Relaxed structures: amorphous Fe40B28Co20P12

A learned potential made each cell by melting and quenching, and DFT then relaxed it at 0 K.

A cell of the glass, with its volume free (28 B, 20 Co, 40 Fe and 12 P atoms), relaxed in r2SCAN:
100
Lattice="9.9367 0 0 0 9.9367 0 0 0 9.9367" pbc="T T T"
B 8.407 4.432 0.024
Fe 1.346 2.343 0.052
B 5.381 5.558 0.103
Fe 3.605 6.57 0.187
Co 9.763 6.038 0.379
Co 7.292 6.132 0.451
B 8.76 8.861 0.515
Fe 0.428 0.177 0.611
P 2.703 0.572 0.601
Fe 6.227 3.749 0.565
B 5.573 7.294 0.645
B 0.203 4.099 0.701
Fe 8.73 2.593 0.841
B 4.142 4.623 0.766
Co 3.719 2.697 0.916
Fe 2.267 8.313 1.308
B 1.722 6.313 1.384
P 5.925 9.77 1.385
P 1.749 3.45 1.899
B 4.426 7.895 1.866
Fe 8.034 0.14 1.994
B 4.956 3.718 2.16
P 8.439 6.178 2.24
Fe 5.869 1.866 2.303
Fe 5.393 5.823 2.26
Co 6.863 7.838 2.27
Co 3.969 9.932 2.27
Fe 9.673 8.063 2.385
Fe 0.412 1.698 2.609
Fe 7.343 4.226 2.604
Co 3.247 4.848 2.597
Fe 0.57 5.244 2.672
P 7.984 2.091 2.91
B 1.577 7.138 2.957
Fe 1.514 9.459 3.197
B 5.359 7.498 3.535
Fe 3.373 7.878 3.64
P 8.041 8.822 3.912
Fe 5.923 9.613 3.853
Co 5.246 3.648 4.031
Fe 1.687 3.435 4.082
B 4.987 1.607 4.174
Fe 9.163 3.403 4.161
P 2.085 1.363 4.346
Co 8.746 5.87 4.387
Fe 9.068 0.817 4.508
Fe 2.069 5.948 4.629
P 6.829 4.972 4.698
B 1.236 7.846 4.669
Co 4.786 6.04 4.795
Co 3.741 0.058 4.927
P 3.484 4.29 5.003
B 0.439 4.773 5.041
Co 6.832 7.413 5.124
B 4.838 8.126 5.14
Fe 6.911 2.419 5.383
B 5.488 0.789 5.635
Co 9.275 8.238 5.572
Co 1.296 9.695 5.597
B 0.408 6.512 5.668
Co 3.95 2.39 5.98
Fe 0.544 2.482 5.99
Co 7.35 9.833 6.048
Fe 2.902 7.768 6.204
Fe 8.585 4.161 6.313
B 8.628 6.455 6.32
B 9.58 0.191 6.444
B 5.072 7.032 6.57
Fe 6.173 5.138 6.812
P 2.901 0.062 6.942
Co 1.15 5.075 6.994
Fe 3.581 5.422 6.994
Fe 5.05 9.081 7.117
Fe 8.493 1.667 7.257
Fe 7.444 7.77 7.41
Co 5.931 1.421 7.461
P 2.294 3.071 7.773
Fe 0.243 7.162 7.842
Co 1 1.016 7.905
B 3.847 7.431 8.047
B 6.945 9.74 8.04
Co 8.372 5.631 8.191
B 2.321 6.597 8.159
Fe 7.234 3.273 8.304
Fe 9.082 9.364 8.365
Fe 9.848 3.52 8.488
Fe 5.628 6.849 8.536
Fe 3.491 1.308 8.574
Fe 4.512 3.923 8.572
Fe 2.107 8.738 8.713
B 6.48 5.034 8.822
B 9.425 1.501 9.163
B 8.574 7.427 9.319
Fe 2.024 4.74 9.39
P 5.371 1.994 9.457
Fe 7.4 1.024 9.631
B 1.55 6.876 9.676
Co 6.937 8.581 9.741
Fe 4.387 8.966 9.674
B 0.276 8.099 9.885

A cell of the glass, with its volume free (28 B, 20 Co, 40 Fe and 12 P atoms), relaxed in r2SCAN:
100
Lattice="9.933 0 0 0 9.933 0 0 0 9.933" pbc="T T T"
B 2.171 8.191 0.011
Co 1.418 2.764 0.184
Fe 5.015 8.765 0.218
B 7.574 1.343 0.313
B 9.431 6.782 0.273
B 3.781 0.645 0.518
Co 5.531 1.555 0.501
Fe 4.067 3.868 0.614
Co 7.264 3.369 0.794
Co 9.594 4.771 0.758
Fe 3.645 6.89 0.805
B 5.812 4.986 0.983
B 2.232 1.161 1.17
B 8.153 6.706 1.426
Co 6.108 6.99 1.382
Fe 2.069 5.068 1.465
Co 6.949 9.56 1.472
B 9.137 8.126 1.556
Fe 9.283 2.053 1.741
Fe 1.267 7.401 1.762
B 4.973 0.148 1.866
Fe 3 9.157 1.852
B 7.191 1.572 2.044
Fe 0.659 9.887 2.111
Co 3.79 1.71 2.311
Fe 1.663 2.769 2.539
Fe 5.639 3.257 2.458
B 3.413 3.774 2.48
Co 7.428 5.156 2.522
Fe 4.528 5.479 2.677
B 3.095 7.06 2.837
P 9.757 4.023 2.865
Fe 4.99 8.265 2.952
Fe 7.653 7.795 3.119
Fe 9.677 6.24 3.203
B 9.737 8.315 3.247
Fe 8.411 0.145 3.497
B 6.076 6.579 3.548
Co 5.934 0.77 3.562
Fe 7.872 2.781 3.668
P 3.745 0.144 3.795
Fe 2.141 5.313 3.941
Co 0.3 1.546 4.147
Co 3.841 3.344 4.271
Fe 1.692 7.75 4.325
B 0.37 9.487 4.351
B 7.559 6.274 4.455
P 5.836 2.586 4.718
Fe 6.078 4.829 4.657
Co 4.214 6.895 4.734
Fe 8.862 4.762 4.932
P 6.887 9.065 4.878
P 2.148 2.24 4.97
B 4.026 4.985 5.288
Fe 2.115 9.92 5.284
Fe 8.862 7.676 5.395
P 0.637 6.158 5.704
Fe 4.776 9.435 5.72
P 9.431 2.737 5.771
Fe 7.051 1.129 5.929
B 3.117 8.114 6.044
B 2.895 3.761 6.085
B 7.484 5.78 6.141
Fe 9.499 0.241 6.188
Co 0.976 4.191 6.473
Fe 4.917 3.294 6.594
Fe 2.794 6.016 6.604
B 4.762 7.614 6.648
Fe 7.353 3.696 6.651
Fe 5.419 5.729 6.697
B 5.21 1.232 6.789
Co 3.098 1.638 6.94
Fe 1.224 8.119 7.05
B 1.432 0.339 7.177
B 2.994 9.54 7.174
B 8.519 1.916 7.251
Fe 6.503 8.93 7.408
P 8.944 8.397 7.618
Co 0.651 1.972 7.815
B 7.153 5.527 7.819
Fe 9.277 6.165 7.936
Fe 2.806 3.877 8.156
Fe 6.637 2.02 8.28
Fe 3.431 7.85 8.256
Co 4.624 0.291 8.395
Fe 8.437 0.364 8.5
B 7.615 4.054 8.688
P 0.662 4.266 8.654
Co 5.643 6.949 8.676
P 4.272 2.391 8.756
Fe 5.593 4.329 8.8
P 3.706 5.689 8.87
Fe 2.243 0.149 9.167
Fe 8.93 2.71 9.231
Co 1.412 6.342 9.317
B 6.602 0.074 9.368
Fe 7.645 8.078 9.553
Co 0.198 8.588 9.657
Co 7.453 5.657 9.816
P 0.242 0.854 9.878

A cell of the glass, with its volume free (28 B, 20 Co, 40 Fe and 12 P atoms), relaxed in r2SCAN:
100
Lattice="9.9026 0 0 0 9.9026 0 0 0 9.9026" pbc="T T T"
Co 3.233 0.642 0.046
Co 6.825 2.936 0.03
P 8.771 4.014 0.045
B 6.55 9.219 0.036
Fe 1.097 5.068 0.088
B 5.964 6.218 0.13
Fe 4.69 8.042 0.058
B 5.245 4.663 0.456
Fe 5.485 0.989 0.632
Co 9.129 1.748 0.761
Fe 0.978 7.775 0.809
Co 1.759 2.566 0.93
B 2.962 6.871 0.867
P 1.402 0.109 1.075
Fe 7.014 7.514 1.318
B 5.341 3.234 1.529
Fe 6.978 4.932 1.548
B 3.784 2.187 1.65
Co 3.322 4.352 1.576
B 8.987 7.84 1.615
B 5.569 8.986 1.625
Fe 9.384 5.67 1.841
Fe 4.777 6.392 1.926
B 1.306 4.423 2.049
Fe 7.548 9.826 1.971
Fe 3.527 8.509 2.157
B 0.687 1.504 2.396
Fe 7.117 2.466 2.5
Co 2.145 6.29 2.618
Fe 0.032 9.392 2.7
Co 5.007 0.591 2.85
Co 9.741 3.262 2.821
B 0.408 7.321 2.752
Fe 2.607 0.872 2.872
B 8.922 1.378 2.92
B 6.575 6.496 3.013
Fe 4.519 2.86 3.461
P 8.134 4.545 3.472
Co 5.978 8.372 3.522
Fe 2.078 3.182 3.642
P 3.862 5 3.552
Fe 8.351 7.542 3.648
Fe 0.315 5.505 3.981
Fe 6.069 4.86 4.2
Co 7.941 0.205 4.325
P 6.201 1.646 4.298
Fe 1.839 8.05 4.326
P 3.889 9.21 4.334
Fe 0.574 1.302 4.584
Fe 4.303 6.967 4.592
B 6.636 6.815 4.741
B 0.196 3.509 4.828
Fe 8.139 2.686 4.856
P 9.651 8.934 4.916
Co 2.47 5.465 5.275
Fe 3.069 1.127 5.352
P 3.53 3.317 5.438
Co 5.702 9.78 5.566
Fe 8.123 5.318 5.689
B 7.242 1.16 6.034
B 0.405 4.876 5.983
Co 0.149 6.866 5.975
Fe 5.412 2.438 6.119
Fe 7.783 8.088 6.119
B 2.168 7.278 6.274
B 9.346 3.412 6.412
Fe 1.575 3.227 6.452
P 6.236 4.336 6.469
Fe 5.839 6.454 6.549
Fe 1.093 9.127 6.566
Fe 9.264 1.106 6.652
B 1.437 1.253 6.799
B 3.725 6.457 6.801
B 5.976 8.509 6.998
Co 4.071 4.455 7.197
Fe 7.682 2.805 7.509
B 8.213 6.531 7.467
P 2.804 0.037 7.638
Fe 1.781 5.599 7.62
Co 3.406 2.026 7.682
Co 7.246 0.121 7.793
B 4.751 7.574 7.814
B 9.201 9.312 7.834
Co 9.337 4.887 7.871
Co 2.848 7.888 8.037
Fe 4.869 9.685 8.211
P 5.593 1.915 8.321
Fe 0.252 7.515 8.282
Fe 0.358 2.671 8.48
Fe 6.862 5.008 8.565
Fe 6.765 7.589 8.627
B 8.842 0.985 8.748
Fe 0.9 0.323 8.844
P 2.466 3.724 8.782
Fe 3.899 5.801 9.211
B 1.995 6.746 9.335
Co 4.269 3.038 9.692
Fe 8.551 6.434 9.699
Co 8.669 9.002 9.799
B 7.474 0.87 9.862

A cell of the glass, with its volume free (28 B, 20 Co, 40 Fe and 12 P atoms), relaxed in r2SCAN:
100
Lattice="9.9045 0 0 0 9.9045 0 0 0 9.9045" pbc="T T T"
Co 5.67 8.354 0.216
Fe 1.147 4.85 0.505
Co 8.546 5.349 0.523
Fe 3.912 5.359 0.475
Fe 9.679 0.959 0.559
P 8.851 3.105 0.638
B 3.657 8.422 0.728
B 7.462 7.584 0.896
Fe 6.648 2.268 0.976
P 0.021 8.728 0.962
Co 2.154 9.791 1.021
Co 6.15 6.148 1.21
Fe 4.77 0.383 1.335
Fe 2.259 6.904 1.401
B 4.453 7.168 1.549
Fe 7.525 9.666 1.466
Fe 1.119 2.542 1.787
P 7.072 4.361 1.849
P 2.846 4.189 2.005
P 9.89 5.986 2.12
Fe 4.567 2.582 2.374
Co 8.721 7.705 2.535
Fe 8.574 1.637 2.608
Co 9.122 3.994 2.737
Fe 6.021 8.044 2.735
P 3.068 0.757 2.838
B 6.313 1.283 2.769
Co 3.296 8.421 3.007
Co 4.146 6.076 3.199
Fe 0.946 9.319 3.222
Co 1.638 5.311 3.336
B 1.584 7.341 3.414
B 6.967 9.706 3.438
Fe 6.763 3.18 3.572
Fe 2.559 2.772 3.814
Fe 6.809 5.887 3.818
P 0.508 1.621 4.083
P 5.019 4.379 4.223
Fe 4.94 9.884 4.169
Co 9.327 5.863 4.298
B 4.656 7.715 4.342
Fe 8.761 9.691 4.35
B 8.138 7.44 4.424
B 6.841 1.24 4.482
B 0.104 7.853 4.503
B 8.12 4.336 4.673
Co 4.896 2.316 4.937
Co 2.48 0.594 4.984
Fe 8.517 2.303 5.037
Co 2.522 6.915 5.147
Fe 6.577 8.377 5.276
P 1.034 4.835 5.361
Fe 3.179 4.398 5.588
Fe 5.064 6.17 5.729
B 6.067 0.357 5.917
B 3.069 2.282 5.935
B 8.794 8.213 5.905
Co 1.103 2.72 6.024
Co 6.513 4.175 5.972
Fe 0.788 9.207 6.04
Co 7.719 6.338 6.275
Fe 4.237 8.343 6.336
Co 9.089 4.264 6.499
Co 0.234 6.695 6.464
Co 8.163 0.138 6.692
Co 4.297 0.755 6.656
Fe 6.575 2.046 6.88
B 4.477 2.778 6.88
B 3.362 6.112 6.867
B 2.607 9.547 6.973
P 9.142 2.077 7.096
B 6.121 7.365 7.088
B 2.765 3.365 7.348
B 7.679 8.148 7.313
B 6.131 5.607 7.465
Fe 2.15 7.613 7.54
B 9.482 8.38 7.564
Fe 1.637 5.076 7.738
Fe 4.424 4.526 7.83
Fe 2.383 1.479 7.894
Fe 6.055 9.36 7.865
P 9.105 5.512 8.256
Fe 7.226 3.924 8.437
Fe 4.482 6.978 8.455
Fe 0.985 9.591 8.605
Fe 5.052 1.742 8.817
Fe 0.462 2.906 8.775
Fe 7.24 6.777 8.842
Fe 3.69 9.414 8.795
Fe 7.885 1.495 8.91
B 5.763 5.403 9.22
Fe 0.35 7.148 9.212
Fe 8.255 8.983 9.188
B 2.351 6.304 9.262
Fe 2.869 3.265 9.49
B 2.302 8.07 9.558
B 6.317 0.376 9.768
B 1.647 1.52 9.835
B 3.355 1.237 9.859
P 5.241 3.649 9.89
